Relaxed crystal structures

BeZnGe2As4 (I-42m), relaxed in HSE06:
{"group": "I-42m", "cell": {"a": 5.539, "c": 11.006}, "sites": [["Be", "2a", 0, 0, 0], ["Zn", "2b", 0, 0, 0.5], ["Ge", "4d", 0, 0.5, 0.25], ["As", "8i", 0.2354, 0.2354, 0.1162]]}

BeZnSn2As4 (I-42m), relaxed in HSE06:
{"group": "I-42m", "cell": {"a": 5.782, "c": 11.356}, "sites": [["Be", "2a", 0, 0, 0], ["Zn", "2b", 0, 0, 0.5], ["Sn", "4d", 0, 0.5, 0.25], ["As", "8i", 0.235, 0.235, 0.1072]]}

BeCdGe2As4 (I-42m), relaxed in HSE06:
{"group": "I-42m", "cell": {"a": 5.643, "c": 11.203}, "sites": [["Be", "2a", 0, 0, 0], ["Cd", "2b", 0, 0, 0.5], ["Ge", "4d", 0, 0.5, 0.25], ["As", "8i", 0.2244, 0.2244, 0.1211]]}

BeZnGe2Sb4 (I-42m), relaxed in HSE06:
{"group": "I-42m", "cell": {"a": 6.007, "c": 11.876}, "sites": [["Be", "2a", 0, 0, 0], ["Zn", "2b", 0, 0, 0.5], ["Ge", "4d", 0, 0.5, 0.25], ["Sb", "8i", 0.2371, 0.2371, 0.1149]]}

BeZnSi2As4 (I-42m), relaxed in HSE06:
{"group": "I-42m", "cell": {"a": 5.424, "c": 10.935}, "sites": [["Be", "2a", 0, 0, 0], ["Zn", "2b", 0, 0, 0.5], ["Si", "4d", 0, 0.5, 0.25], ["As", "8i", 0.2351, 0.2351, 0.121]]}

MgBeGe2As4 (I-42m), relaxed in HSE06:
{"group": "I-42m", "cell": {"a": 5.622, "c": 11.155}, "sites": [["Be", "2a", 0, 0, 0], ["Mg", "2b", 0, 0, 0.5], ["Ge", "4d", 0, 0.5, 0.25], ["As", "8i", 0.2277, 0.2277, 0.1199]]}
